Relaxed surfaces of W2Re10C7 (R-3m)

Miller indices refer to the conventional cell with roughly a = 2.9 Å, c = 90.7 Å. A slab's termination, or an adsorbate's site, needn't be the most stable one. Unless it was free, the lattice is the bulk crystal's, which may come from another functional.

A (10-11) slab (35 C, 50 Re and 10 W atoms), relaxed in r2SCAN:
95
Lattice="2.8617 0 0 -1.4308 30.2047 0 0 0 26.2247" pbc="T T F"
W 0 28.784 7.394
Re 0 25.975 7.562
Re 0 18.957 7.806
C 0 22.478 7.791
Re 0 16.154 7.887
C 0 12.641 8.036
C 1.431 30.182 7.956
Re 0 9.122 8.079
C 0 2.84 8.203
Re 0 6.31 8.151
C 1.431 27.364 8.17
C 1.431 17.579 8.405
Re 1.431 21.124 8.441
Re 1.431 23.856 8.354
C 1.431 7.724 8.643
Re 1.431 14.029 8.619
Re 1.431 11.3 8.689
W 1.431 1.381 8.802
Re 1.431 4.148 8.865
W 1.431 28.87 9.788
Re 1.431 26.084 9.911
Re 1.431 19.01 10.12
C 1.431 22.545 10.096
Re 1.431 16.234 10.19
C 1.431 12.698 10.347
Re 1.431 6.388 10.443
Re 1.431 9.173 10.374
C 1.431 0.068 10.551
C 1.431 2.869 10.551
C 0 27.455 10.707
Re 0 23.965 10.83
Re 0 21.174 10.91
C 0 17.652 10.994
Re 0 14.123 11.087
C 0 7.805 11.245
Re 0 11.334 11.163
Re 0 4.252 11.325
W 0 1.46 11.376
W 0 28.942 12.323
Re 0 26.15 12.415
C 0 22.612 12.522
Re 0 19.079 12.611
Re 0 16.286 12.682
C 0 12.763 12.775
Re 0 6.433 12.939
Re 0 9.233 12.865
C 0 2.935 13.021
C 0 0.136 13.112
C 1.431 27.541 13.203
Re 1.431 24.043 13.285
C 1.431 17.713 13.45
Re 1.431 21.243 13.36
Re 1.431 14.19 13.542
Re 1.431 11.396 13.614
C 1.431 7.863 13.703
Re 1.431 4.326 13.809
W 1.431 1.533 13.902
W 1.431 29.015 14.849
Re 1.431 26.223 14.9
C 1.431 22.671 14.98
Re 1.431 16.352 15.138
Re 1.431 19.142 15.062
C 1.431 12.824 15.23
Re 1.431 9.302 15.315
Re 1.431 6.511 15.395
C 1.431 3.021 15.518
C 1.431 0.203 15.674
C 0 27.607 15.674
Re 0 24.088 15.782
C 0 17.778 15.878
Re 0 21.303 15.85
Re 0 14.242 16.034
C 0 7.931 16.129
Re 0 11.466 16.104
Re 0 4.392 16.314
W 0 1.605 16.437
Re 0 26.328 17.36
W 0 29.095 17.423
Re 0 19.176 17.536
Re 0 16.447 17.605
C 0 22.752 17.582
Re 0 9.352 17.784
C 0 12.897 17.82
Re 0 6.62 17.87
C 1.431 27.636 18.021
C 0 3.112 18.055
Re 1.431 21.354 18.145
Re 1.431 24.166 18.073
C 1.431 17.835 18.189
C 0 0.294 18.269
Re 1.431 14.322 18.338
C 1.431 7.998 18.434
Re 1.431 11.519 18.419
Re 1.431 4.5 18.663
W 1.431 1.692 18.831

A (0001) slab (14 C, 20 Re and 4 W atoms), relaxed in r2SCAN with the first 28 atoms held:
38
Lattice="2.8617 0 0 0 4.9565 0 0 0 44.9334" pbc="T T F"
C 1.431 0.826 12.271
C 0 3.304 12.271
Re 0 0 13.675
Re 1.431 2.478 13.675
Re 1.431 0.826 15.791
Re 0 3.304 15.791
C 0 0 17.195
C 1.431 2.478 17.195
Re 1.431 0.826 18.576
Re 0 3.304 18.576
Re 0 0 20.714
Re 1.431 2.478 20.714
C 1.431 0.826 22.096
C 0 3.304 22.096
Re 0 0 23.503
Re 1.431 2.478 23.503
Re 1.431 0.826 25.636
Re 0 3.304 25.636
C 0 0 26.991
C 1.431 2.478 26.991
W 1.431 0.826 28.437
W 0 3.304 28.437
C 0 0 29.83
C 1.431 2.478 29.83
W 0 1.652 31.223
W 1.431 4.13 31.223
C 0 0 32.669
C 1.431 2.478 32.669
C 0 4.854 7.722
Re 1.431 0.85 8.716
Re 0 3.254 8.802
Re 1.431 2.496 10.897
Re 0 4.931 10.885
Re 0 1.63 34.024
Re 1.431 4.145 34.016
Re 0 4.921 36.116
Re 1.431 2.501 36.214
C 0 1.556 37.212

A (01-12) slab (35 C, 50 Re and 10 W atoms), relaxed in r2SCAN with the first 37 atoms held:
95
Lattice="2.8617 0 0 0 30.2386 0 0 0 27.6699" pbc="T T F"
Re 0 8.832 11.59
C 0 12.345 11.782
W 1.431 1.075 11.993
Re 0 15.86 11.975
Re 1.431 3.872 12.146
Re 0 18.641 12.127
C 1.431 7.406 12.339
C 0 22.155 12.319
Re 1.431 10.921 12.532
Re 0 25.69 12.513
Re 1.431 13.702 12.684
W 0 28.486 12.666
C 1.431 17.216 12.876
Re 1.431 20.73 13.068
Re 1.431 23.515 13.221
C 1.431 26.998 13.411
C 1.431 29.832 13.567
C 1.431 2.429 13.722
Re 1.431 5.912 13.912
Re 1.431 8.696 14.065
C 1.431 12.21 14.257
Re 1.431 15.725 14.449
W 0 0.94 14.467
Re 0 3.737 14.621
Re 1.431 18.506 14.601
C 0 7.271 14.814
C 1.431 22.02 14.794
Re 0 10.785 15.006
Re 1.431 25.554 14.987
W 1.431 28.351 15.14
Re 0 13.566 15.158
C 0 17.081 15.351
Re 0 20.595 15.543
Re 0 23.379 15.695
C 0 26.862 15.886
C 0 29.697 16.041
C 0 2.293 16.196
C 0 22.321 7.644
Re 0 25.906 7.683
W 0 28.76 7.756
Re 1.431 21.044 8.232
Re 1.431 23.778 8.28
C 1.431 27.273 8.376
C 1.431 30.103 8.439
C 1.431 2.693 8.928
Re 1.431 6.154 9.135
Re 1.431 8.958 9.291
W 0 1.192 9.407
C 1.431 12.483 9.51
Re 1.431 16.012 9.647
Re 0 3.948 9.685
C 0 7.524 9.746
Re 1.431 18.812 9.705
C 1.431 22.249 9.908
Re 1.431 25.839 10.015
Re 0 11.089 10.052
W 1.431 28.638 10.141
Re 0 13.82 10.205
C 0 17.377 10.318
Re 0 20.854 10.648
Re 0 23.651 10.735
C 0 27.152 10.924
C 0 29.981 11.033
C 0 2.543 11.27
Re 0 6.056 11.426
Re 0 5.774 16.379
Re 0 8.562 16.527
C 0 12.07 16.732
Re 0 15.604 16.934
W 1.431 0.784 16.972
Re 0 18.395 17.023
Re 1.431 3.579 17.113
C 1.431 7.128 17.228
C 0 21.883 17.356
Re 1.431 10.654 17.496
Re 0 25.471 17.462
Re 1.431 13.431 17.647
W 0 28.23 17.712
C 1.431 17.002 17.765
Re 1.431 20.434 17.963
Re 1.431 23.242 18.008
C 1.431 26.73 18.212
C 1.431 2.142 18.728
C 1.431 29.558 18.666
Re 1.431 5.668 18.854
Re 1.431 8.403 18.992
C 1.431 11.942 19.342
W 0 0.654 19.365
Re 1.431 15.481 19.391
Re 1.431 18.208 19.438
Re 0 3.476 19.453
C 0 6.999 19.528
Re 0 10.515 19.805
Re 0 13.343 19.94
C 0 16.934 20.041

A (10-14) slab (35 C, 50 Re and 10 W atoms), relaxed in r2SCAN with the first 38 atoms held:
95
Lattice="2.8617 0 0 0 30.3737 0 0 0 27.7073" pbc="T T F"
Re 0 21.312 11.495
C 1.431 12.83 11.592
C 0 17.814 11.878
Re 1.431 9.332 11.975
Re 1.431 6.559 12.278
Re 0 14.315 12.261
W 0 29.169 12.297
Re 0 11.546 12.564
Re 0 26.384 12.602
C 1.431 3.092 12.658
C 0 8.047 12.947
C 1.431 0.27 12.967
C 0 22.866 12.987
Re 0 4.529 13.332
C 1.431 27.821 13.276
Re 0 19.367 13.37
W 0 1.744 13.636
Re 0 16.598 13.673
Re 1.431 24.354 13.655
Re 1.431 21.581 13.958
C 0 13.099 14.056
C 1.431 18.083 14.341
Re 0 9.601 14.439
Re 0 6.829 14.742
Re 1.431 14.584 14.724
W 1.431 29.438 14.761
Re 1.431 11.816 15.027
C 0 3.361 15.121
Re 1.431 26.654 15.065
C 0 0.539 15.43
C 1.431 8.317 15.41
C 1.431 23.135 15.45
C 0 28.091 15.739
Re 1.431 4.798 15.795
Re 1.431 19.636 15.833
W 1.431 2.014 16.1
Re 1.431 16.868 16.136
Re 0 24.623 16.119
W 0 28.656 7.399
Re 0 25.856 7.784
C 1.431 2.662 7.909
C 1.431 30.101 7.86
C 0 22.374 8.285
C 1.431 27.292 8.272
Re 0 3.941 8.506
W 0 1.177 8.581
Re 0 18.862 8.59
Re 1.431 23.793 8.736
Re 0 16.074 8.901
Re 1.431 21.074 9.043
C 0 12.571 9.325
C 1.431 17.534 9.293
Re 0 9.058 9.658
Re 1.431 14.009 9.792
W 1.431 28.914 9.778
Re 0 6.268 9.872
Re 1.431 11.293 10.095
Re 1.431 26.14 10.11
C 0 2.835 10.209
C 0 0.004 10.421
C 1.431 7.743 10.402
C 1.431 22.619 10.577
C 0 27.567 10.8
Re 1.431 4.26 10.894
Re 1.431 19.097 10.891
W 1.431 1.46 11.124
Re 1.431 16.337 11.19
Re 0 24.09 11.196
Re 0 21.853 16.434
C 1.431 13.375 16.519
C 0 18.345 16.756
Re 1.431 9.866 16.909
Re 1.431 7.083 17.156
Re 0 14.84 17.207
W 0 29.751 17.315
Re 0 12.079 17.503
Re 0 26.985 17.517
C 1.431 3.645 17.658
C 0 8.519 17.819
C 1.431 0.834 18.029
C 0 23.441 18.037
C 1.431 28.351 18.054
Re 0 5.1 18.209
Re 0 19.877 18.293
Re 1.431 24.889 18.402
W 0 2.267 18.487
Re 0 17.161 18.586
Re 1.431 22.099 18.717
C 0 13.647 19.114
C 1.431 18.592 19.052
Re 0 10.129 19.353
Re 1.431 15.104 19.501
Re 0 7.412 19.562
Re 1.431 12.291 19.795
C 1.431 8.714 20.084

A (10-17) slab (35 C, 50 Re and 10 W atoms), relaxed in r2SCAN:
95
Lattice="2.8617 0 0 -1.4308 30.7422 0 0 0 28.0575" pbc="T T F"
C 0 22.222 7.637
Re 1.431 23.563 8.051
Re 0 18.689 8.209
Re 1.431 20.875 8.483
W 1.431 28.78 8.627
Re 0 15.905 8.727
C 1.431 2.439 8.79
C 1.431 17.388 8.988
C 0 30.262 8.96
Re 1.431 25.975 9.18
Re 0 3.758 9.289
C 0 12.449 9.434
W 0 1.007 9.573
C 0 27.475 9.571
Re 1.431 13.917 9.788
C 1.431 22.61 9.885
Re 0 8.954 10.005
Re 1.431 11.227 10.285
Re 0 6.176 10.448
Re 0 24.093 10.423
Re 1.431 19.087 10.479
C 1.431 7.691 10.836
Re 0 21.342 10.9
Re 1.431 16.352 10.986
W 0 29.226 10.969
C 0 2.789 11.076
Re 0 26.498 11.55
C -1.431 30.737 11.494
Re 1.431 4.255 11.65
C 0 17.868 11.558
C 1.431 12.882 11.701
W 1.431 1.496 12.095
C 1.431 27.981 12.097
Re 0 14.407 12.211
Re 1.431 9.388 12.281
C 0 23.023 12.291
Re 0 11.658 12.718
Re 1.431 6.646 12.812
Re 1.431 24.553 12.812
Re 0 19.56 12.926
Re 1.431 21.809 13.332
C 0 8.19 13.356
Re 0 16.81 13.44
C 1.431 3.209 13.515
W 1.431 29.708 13.461
C 1.431 0.466 14.029
C 1.431 18.343 13.971
Re 1.431 26.967 13.99
Re 0 4.708 14.068
C 0 13.332 14.087
C 0 28.466 14.542
W 0 1.967 14.597
Re 1.431 14.865 14.617
Re 0 9.865 14.725
C 1.431 23.485 14.702
Re 1.431 12.114 15.131
Re 0 7.122 15.245
Re 0 25.028 15.246
Re 1.431 20.017 15.34
C 1.431 8.652 15.767
Re 1.431 17.267 15.847
Re 0 22.286 15.777
C 0 3.693 15.961
W 0 30.178 15.962
C 0 18.792 16.356
Re 0 27.419 16.407
Re 1.431 5.176 16.508
C 1.431 13.806 16.5
C 0 0.937 16.563
C 1.431 28.885 16.981
W 1.431 2.449 17.088
Re 0 15.323 17.071
Re 1.431 10.332 17.157
C 0 23.983 17.222
Re 1.431 7.582 17.635
Re 0 12.587 17.579
Re 1.431 25.499 17.609
Re 0 20.448 17.772
Re 1.431 22.721 18.053
C 0 9.065 18.173
Re 0 17.758 18.27
C 1.431 4.2 18.486
W 1.431 30.668 18.484
C 1.431 19.226 18.624
Re 1.431 27.917 18.769
Re 0 5.699 18.878
C 1.431 1.412 19.097
C 0 14.286 19.069
Re 1.431 15.77 19.331
C 0 29.236 19.267
W 0 2.894 19.431
Re 0 10.8 19.575
Re 1.431 12.986 19.849
Re 0 8.111 20.007
C 1.431 9.452 20.42

A (01-15) slab (35 C, 50 Re and 10 W atoms), relaxed in r2SCAN:
95
Lattice="2.8617 0 0 1.4308 30.4747 0 0 0 28.2949" pbc="T T F"
C 2.862 22.122 7.684
Re 2.862 25.679 7.981
Re 1.431 20.804 8.163
W 2.862 28.511 8.264
Re 1.431 23.521 8.43
C 1.431 12.068 8.752
C 1.431 26.981 8.782
C 1.431 29.799 9.039
Re 1.431 15.651 9.121
Re 2.862 10.747 9.24
Re 1.431 18.473 9.43
Re 2.862 13.47 9.513
C 2.862 2.122 9.726
C 2.862 16.987 9.875
C 1.431 21.871 9.937
W 1.431 0.58 10.089
Re 2.862 5.586 10.211
Re 1.431 25.434 10.312
Re 2.862 8.397 10.502
Re 1.431 3.31 10.578
Re 2.862 20.43 10.561
W 1.431 28.207 10.634
Re 2.862 23.205 10.872
C 1.431 6.895 10.964
C 2.862 11.799 11.009
C 2.862 26.671 11.316
Re 2.862 15.336 11.414
Re 1.431 10.35 11.631
C 2.862 29.474 11.608
Re 2.862 18.092 11.812
C 1.431 1.776 12.043
Re 1.431 13.122 11.954
C 1.431 16.62 12.431
C 2.862 21.597 12.359
Re 1.431 5.261 12.492
W 2.862 0.246 12.639
Re 2.862 25.1 12.797
Re 1.431 8.025 12.89
Re 2.862 3.013 13.03
Re 1.431 20.112 12.967
W 2.862 27.873 13.148
Re 1.431 22.885 13.332
C 1.431 11.517 13.433
C 2.862 6.527 13.506
C 1.431 26.348 13.797
Re 1.431 14.994 13.883
Re 2.862 10.032 14.04
C 1.431 29.131 14.147
Re 1.431 17.756 14.255
Re 2.862 12.793 14.412
C 2.862 1.44 14.497
C 1.431 21.261 14.789
C 2.862 16.271 14.862
Re 2.862 4.903 14.963
W 2.862 30.39 15.147
Re 2.862 7.675 15.328
Re 1.431 24.774 15.265
Re 2.862 19.763 15.405
Re 1.431 2.687 15.498
W 1.431 27.541 15.656
Re 2.862 22.527 15.803
C 1.431 6.191 15.936
C 2.862 11.168 15.864
Re 2.862 14.665 16.341
C 2.862 26.012 16.252
Re 1.431 9.695 16.482
Re 2.862 17.437 16.664
C 2.862 28.788 16.687
Re 1.431 12.451 16.881
C 1.431 1.116 16.979
C 1.431 15.989 17.286
C 2.862 20.892 17.331
Re 1.431 4.583 17.423
Re 1.431 7.358 17.734
Re 2.862 24.478 17.717
W 1.431 30.055 17.661
Re 1.431 19.39 17.793
Re 2.862 2.354 17.983
Re 1.431 22.201 18.084
W 2.862 27.208 18.206
C 2.862 5.916 18.358
C 1.431 10.801 18.42
C 1.431 25.666 18.569
Re 1.431 14.317 18.782
Re 2.862 9.315 18.865
Re 1.431 17.04 19.055
Re 2.862 12.137 19.174
C 1.431 28.463 19.256
C 2.862 0.807 19.513
C 2.862 15.719 19.543
Re 2.862 4.267 19.865
W 2.862 29.751 20.031
Re 2.862 6.984 20.132
Re 1.431 2.109 20.313
C 1.431 5.665 20.611

A (1 0 -1 10) slab (35 C, 50 Re and 10 W atoms), relaxed in r2SCAN:
95
Lattice="2.8617 0 0 0 31.3031 0 0 0 26.5943" pbc="T T F"
C 0 21.828 7.606
C 1.431 11.687 7.826
C 0 1.574 7.932
Re 1.431 23.2 7.912
Re 0 13.063 8.139
W 1.431 28.469 8.093
Re 1.431 2.926 8.326
C 0 29.974 8.315
Re 0 18.326 8.433
Re 1.431 20.544 8.545
Re 1.431 8.183 8.645
W 1.431 0.201 8.816
Re 0 10.405 8.764
Re 1.431 25.707 8.855
Re 0 15.56 9.092
C 0 27.234 9.129
Re 1.431 5.425 9.3
C 1.431 17.101 9.35
C 0 6.963 9.558
C 1.431 22.399 9.811
C 0 12.249 10.034
C 1.431 2.096 10.182
Re 0 23.922 10.235
W 0 29.091 10.394
Re 1.431 13.773 10.462
Re 0 3.602 10.645
Re 1.431 18.928 10.668
C 1.431 30.641 10.805
Re 0 8.773 10.885
Re 0 21.212 10.918
Re 1.431 11.06 11.134
Re 0 26.411 11.177
W 0 0.881 11.294
Re 1.431 16.245 11.41
Re 0 6.079 11.62
C 1.431 27.933 11.61
C 0 17.803 11.833
C 1.431 7.646 12.048
C 0 22.996 12.179
C 1.431 12.836 12.397
C 0 2.699 12.583
Re 1.431 24.563 12.582
Re 0 14.405 12.805
W 1.431 29.762 12.841
Re 1.431 4.237 13.021
Re 0 19.596 13.069
C 0 0 13.297
Re 1.431 9.436 13.283
Re 1.431 21.867 13.312
Re 0 11.707 13.525
Re 1.431 27.066 13.573
W 1.431 1.541 13.753
Re 0 16.898 13.79
Re 1.431 6.741 14.013
C 0 28.604 14.012
C 1.431 18.468 14.197
C 0 8.307 14.416
C 1.431 23.657 14.547
C 0 13.5 14.761
C 1.431 3.37 14.985
Re 0 25.224 14.974
Re 1.431 15.058 15.184
W 0 30.422 15.3
Re 0 4.892 15.418
Re 1.431 20.243 15.461
Re 0 10.092 15.676
Re 0 22.53 15.709
C 1.431 0.662 15.789
Re 1.431 12.375 15.926
Re 0 27.702 15.949
Re 1.431 17.53 16.133
W 0 2.212 16.2
Re 0 7.381 16.359
C 1.431 29.207 16.412
C 0 19.055 16.561
C 1.431 8.904 16.783
C 0 24.34 17.037
C 1.431 14.202 17.245
Re 1.431 25.878 17.294
C 0 4.069 17.466
Re 0 15.743 17.503
Re 1.431 5.596 17.74
Re 0 20.898 17.83
W 1.431 31.102 17.778
Re 1.431 23.12 17.949
Re 1.431 10.759 18.049
Re 0 12.977 18.161
C 0 1.329 18.279
Re 1.431 28.377 18.268
W 1.431 2.834 18.501
Re 0 18.24 18.455
Re 1.431 8.103 18.682
C 0 29.729 18.663
C 1.431 19.617 18.768
C 0 9.475 18.988

A (01-18) slab (35 C, 50 Re and 10 W atoms), relaxed in r2SCAN with the first 36 atoms held:
95
Lattice="2.8617 0 0 0 30.9082 0 0 0 26.924" pbc="T T F"
Re 1.431 4.591 11.183
Re 1.431 12.477 11.218
Re 0 2.331 11.534
Re 0 17.442 11.459
C 0 26.015 11.644
Re 1.431 7.316 11.78
C 1.431 15.916 11.971
C 0 20.881 12.212
C 0 5.788 12.291
C 0 28.789 12.252
C 1.431 10.753 12.532
Re 1.431 19.354 12.723
C 0 0.654 12.859
Re 0 9.227 13.044
Re 0 24.338 12.969
Re 1.431 14.192 13.285
Re 1.431 22.078 13.32
W 1.431 29.973 13.356
Re 0 4.061 13.604
Re 0 11.948 13.639
W 0 27.074 13.568
Re 1.431 16.912 13.88
Re 1.431 1.801 13.955
C 1.431 25.485 14.065
Re 0 6.786 14.201
C 0 15.386 14.392
C 1.431 20.351 14.633
C 1.431 5.259 14.712
C 1.431 28.259 14.672
C 0 10.223 14.953
Re 0 18.824 15.144
C 1.431 0.124 15.279
Re 1.431 23.808 15.39
Re 1.431 8.697 15.465
Re 0 13.662 15.706
Re 0 21.548 15.741
C 0 29.744 7.384
C 0 21.81 7.62
C 1.431 11.665 7.937
Re 1.431 20.443 7.999
C 0 1.675 8.147
Re 0 25.365 8.209
Re 0 10.31 8.323
W 1.431 30.888 8.343
Re 1.431 23.139 8.481
Re 1.431 15.211 8.59
W 0 28.212 8.648
Re 0 13.004 8.806
Re 0 5.083 8.942
Re 1.431 2.73 9.068
Re 1.431 18.001 9.095
C 1.431 26.581 9.127
Re 0 7.861 9.414
C 0 16.487 9.441
C 1.431 6.328 9.788
C 1.431 21.364 9.843
C 1.431 29.332 9.777
C 0 11.228 10.164
Re 0 19.867 10.353
C 1.431 1.171 10.461
Re 1.431 24.891 10.514
Re 1.431 9.729 10.67
Re 0 14.724 10.85
Re 0 22.618 10.885
W 0 30.496 10.915
W 1.431 27.617 11.119
W 0 29.411 15.816
Re 1.431 3.517 16.04
W 1.431 26.561 15.995
Re 1.431 11.413 16.073
Re 0 16.405 16.251
Re 0 1.234 16.41
C 0 24.996 16.491
Re 1.431 6.27 16.57
C 1.431 14.909 16.759
C 0 4.773 17.077
C 0 19.791 17.157
C 0 27.702 17.162
C 1.431 9.651 17.48
Re 1.431 18.269 17.507
Re 0 8.135 17.829
Re 0 23.306 17.82
C 0 30.444 17.831
Re 1.431 21.055 17.992
Re 1.431 13.13 18.116
W 1.431 28.834 18.207
Re 0 10.925 18.337
Re 0 2.995 18.441
W 0 25.989 18.421
Re 1.431 15.825 18.603
Re 1.431 0.782 18.708
C 1.431 24.536 18.752
Re 0 5.692 18.923
C 0 14.47 18.984
C 1.431 4.332 19.298

A (1 0 -1 28) slab (42 C, 60 Re and 12 W atoms), relaxed in r2SCAN:
114
Lattice="2.8617 0 0 0 38.035 0 0 0 25.293" pbc="T T F"
C 0 34.573 7.446
C 1.431 0.26 7.482
Re 0 26.614 7.505
W 0 1.835 7.616
C 1.431 22.318 7.627
Re 1.431 14.32 7.667
C 0 28.7 7.738
Re 1.431 30.283 7.667
Re 1.431 33.079 7.665
C 0 10.041 7.772
Re 0 17.987 7.834
Re 0 20.808 7.839
W 0 36.735 7.786
C 0 4.074 7.872
Re 1.431 5.678 7.892
C 1.431 16.404 7.91
Re 1.431 8.536 7.965
Re 1.431 24.445 8.021
Re 0 12.15 8.187
Re 1.431 28.127 9.333
C 1.431 36.123 9.334
W 1.431 3.48 9.466
Re 0 15.828 9.498
C 0 23.839 9.503
Re 0 34.532 9.538
C 0 1.817 9.618
Re 0 31.855 9.557
C 1.431 11.54 9.662
Re 1.431 19.557 9.721
Re 1.431 22.236 9.721
C 1.431 30.255 9.708
W 1.431 0.219 9.762
Re 0 7.231 9.82
C 1.431 5.64 9.919
Re 0 9.924 9.871
C 0 17.959 9.874
Re 0 25.938 9.937
Re 1.431 13.635 10.104
Re 0 29.627 11.258
C 0 37.627 11.33
Re 1.431 17.325 11.425
W 0 4.982 11.484
C 1.431 25.327 11.483
Re 1.431 33.34 11.507
Re 1.431 36.063 11.496
C 1.431 3.367 11.626
C 0 13.025 11.645
Re 0 21.032 11.677
Re 0 23.754 11.665
C 0 31.744 11.703
W 0 1.766 11.783
Re 1.431 8.711 11.827
Re 1.431 11.443 11.83
C 1.431 19.439 11.869
Re 1.431 27.456 11.916
C 0 7.128 11.97
Re 0 15.148 12.082
Re 1.431 31.137 13.211
C 1.431 1.121 13.323
Re 0 18.829 13.377
C 0 26.845 13.424
W 1.431 6.484 13.51
Re 0 34.841 13.463
Re 0 37.574 13.466
C 1.431 14.541 13.59
Re 1.431 22.531 13.628
Re 1.431 25.252 13.616
C 1.431 33.26 13.648
C 0 4.883 13.667
W 1.431 3.268 13.809
Re 0 10.221 13.797
Re 0 12.945 13.786
C 0 20.957 13.81
Re 0 28.959 13.868
C 1.431 8.658 13.963
Re 1.431 16.658 14.035
Re 0 32.649 15.189
C 0 2.609 15.374
Re 1.431 20.346 15.356
C 1.431 28.325 15.419
Re 1.431 36.36 15.422
Re 1.431 1.018 15.473
W 0 8.031 15.531
C 0 16.03 15.585
Re 0 24.049 15.572
Re 0 26.728 15.572
C 0 34.744 15.631
C 1.431 6.433 15.675
Re 1.431 14.43 15.736
W 0 4.77 15.827
Re 1.431 11.752 15.755
C 1.431 22.446 15.79
Re 1.431 30.457 15.795
C 0 10.161 15.959
Re 0 18.157 15.96
Re 1.431 34.134 17.106
Re 0 21.84 17.272
Re 0 37.749 17.328
Re 0 2.572 17.401
C 1.431 4.176 17.421
C 0 29.88 17.383
W 1.431 9.55 17.507
Re 1.431 25.477 17.454
Re 1.431 28.298 17.459
C 1.431 36.244 17.521
Re 0 13.206 17.628
Re 0 16.002 17.626
C 1.431 17.584 17.555
Re 0 31.964 17.626
W 1.431 6.414 17.677
C 0 23.966 17.667
C 0 7.989 17.811
C 1.431 11.712 17.847
Re 1.431 19.671 17.788

A (0 1 -1 11) slab (35 C, 50 Re and 10 W atoms), relaxed in r2SCAN:
95
Lattice="2.8617 0 0 1.4308 31.5312 0 0 0 26.6175" pbc="T T F"
W 2.862 27.477 7.468
C 2.862 10.501 7.702
C 1.431 25.945 7.789
Re 1.431 9.12 7.988
Re 1.431 3.832 8.135
C 1.431 20.682 8.19
Re 2.862 1.697 8.29
C 1.431 28.68 8.395
Re 2.862 19.292 8.46
Re 2.862 13.995 8.611
Re 1.431 11.773 8.666
Re 1.431 6.594 8.882
Re 1.431 24.207 8.983
C 2.862 5.068 9.07
Re 2.862 21.944 9.149
Re 2.862 16.756 9.333
C 1.431 31.431 9.287
C 1.431 15.213 9.545
W 2.862 29.775 9.569
W 1.431 26.874 9.73
C 1.431 9.89 9.895
C 2.862 25.234 10.148
Re 2.862 8.365 10.295
Re 2.862 3.181 10.356
C 2.862 20.042 10.371
Re 1.431 0.883 10.537
Re 1.431 13.334 10.823
Re 1.431 18.512 10.759
C 2.862 28 10.858
Re 2.862 11.061 11.025
Re 2.862 5.851 11.175
Re 2.862 23.483 11.338
Re 1.431 21.212 11.507
C 1.431 4.303 11.559
Re 1.431 16.001 11.629
C 2.862 30.666 11.684
C 2.862 14.449 12.023
W 1.431 29.062 12.047
W 2.862 26.16 12.142
C 2.862 9.236 12.245
C 1.431 24.56 12.541
Re 1.431 7.673 12.618
Re 1.431 2.472 12.735
C 1.431 19.383 12.716
Re 2.862 0.19 12.899
Re 2.862 17.812 13.08
Re 2.862 12.61 13.214
C 1.431 27.246 13.309
Re 1.431 10.35 13.404
Re 1.431 5.148 13.538
Re 1.431 22.771 13.718
C 2.862 3.577 13.902
Re 2.862 20.489 13.883
Re 2.862 15.288 13.999
C 1.431 29.932 14.076
C 1.431 13.725 14.372
W 2.862 28.332 14.476
C 1.431 8.511 14.595
W 1.431 25.43 14.571
C 2.862 23.826 14.933
Re 2.862 6.96 14.988
Re 2.862 1.749 15.11
C 2.862 18.658 15.059
Re 2.862 31.009 15.28
Re 1.431 17.11 15.443
Re 1.431 11.9 15.592
Re 2.862 9.627 15.794
C 2.862 26.492 15.759
Re 2.862 4.449 15.859
Re 2.862 22.077 16.081
C 1.431 2.919 16.247
Re 1.431 14.596 16.323
Re 1.431 19.779 16.262
C 2.862 29.258 16.469
C 2.862 13.071 16.723
W 1.431 27.618 16.888
W 2.862 24.716 17.049
C 2.862 7.747 17.072
Re 1.431 6.205 17.285
C 1.431 23.061 17.33
Re 1.431 1.016 17.469
C 1.431 17.893 17.547
Re 1.431 30.284 17.634
Re 2.862 16.366 17.736
Re 1.431 8.966 18.007
Re 2.862 11.188 17.952
Re 1.431 3.669 18.157
C 1.431 25.812 18.222
Re 1.431 21.264 18.327
C 2.862 2.279 18.428
Re 2.862 19.128 18.483
Re 2.862 13.841 18.629
C 1.431 28.546 18.829
C 1.431 12.46 18.916
W 2.862 27.015 19.149

A (0 1 -1 14) slab (35 C, 50 Re and 10 W atoms), relaxed in r2SCAN with the first 30 atoms held:
95
Lattice="2.8617 0 0 0 32.3326 0 0 0 26.5297" pbc="T T F"
Re 1.431 19.387 11.161
Re 1.431 16.8 11.94
C 0 10.026 11.999
Re 0 0.962 12.065
Re 1.431 3.249 12.057
C 0 28.787 12.108
C 0 15.215 12.217
Re 1.431 21.992 12.159
Re 0 24.279 12.15
Re 1.431 8.44 12.276
Re 1.431 5.854 13.054
C 0 31.438 13.123
C 1.431 20.087 13.199
W 0 26.895 13.152
C 0 4.267 13.331
Re 1.431 11.041 13.272
Re 0 13.313 13.258
C 1.431 25.249 13.406
W 1.431 29.792 13.377
Re 0 18.501 13.476
C 1.431 9.14 14.313
Re 0 15.914 14.254
Re 1.431 0.075 14.379
Re 0 2.363 14.371
C 1.431 27.9 14.422
C 1.431 14.328 14.531
Re 0 21.105 14.473
Re 1.431 23.393 14.465
Re 0 7.554 14.59
Re 0 4.967 15.368
C 0 30.472 7.451
C 0 11.586 7.586
Re 0 25.904 7.584
Re 1.431 23.742 7.687
Re 1.431 10.206 7.753
W 0 28.75 8.463
C 0 0.841 8.627
Re 1.431 7.532 8.556
C 1.431 21.847 8.571
C 1.431 27.074 8.604
W 1.431 31.455 8.57
Re 1.431 12.797 8.656
C 0 6.039 8.81
Re 0 15.017 8.764
Re 0 20.314 8.934
Re 1.431 1.754 9.695
C 1.431 10.815 9.713
Re 0 17.709 9.665
C 1.431 29.692 9.743
Re 0 4.155 9.776
C 1.431 16.154 9.798
Re 1.431 25.169 9.808
Re 0 22.881 9.887
Re 0 9.259 10.014
Re 0 6.721 10.786
W 1.431 27.792 10.802
C 1.431 32.31 10.825
Re 0 11.913 10.945
Re 1.431 14.2 10.929
C 0 20.955 10.872
C 1.431 5.092 11.02
W 0 30.672 11.042
C 0 26.165 11.074
C 0 19.245 15.506
W 1.431 26.026 15.484
C 1.431 30.514 15.453
Re 0 10.15 15.602
Re 1.431 12.435 15.584
C 1.431 3.398 15.659
C 0 24.399 15.738
W 0 28.869 15.738
Re 1.431 17.632 15.754
Re 1.431 15.089 16.513
Re 1.431 1.467 16.64
C 0 8.196 16.731
Re 0 31.508 16.711
C 0 13.534 16.816
Re 1.431 20.202 16.752
Re 0 22.503 16.794
C 0 26.972 16.827
Re 1.431 6.641 16.866
Re 1.431 4.035 17.597
C 1.431 18.309 17.738
Re 1.431 9.333 17.767
W 0 25.069 17.781
Re 0 11.553 17.873
C 1.431 23.578 17.892
C 0 29.601 17.937
C 0 2.503 17.957
Re 0 16.811 17.975
W 1.431 27.981 18.014
Re 0 0.609 18.84
Re 0 14.144 18.778
C 1.431 12.764 18.942
Re 1.431 30.797 18.937
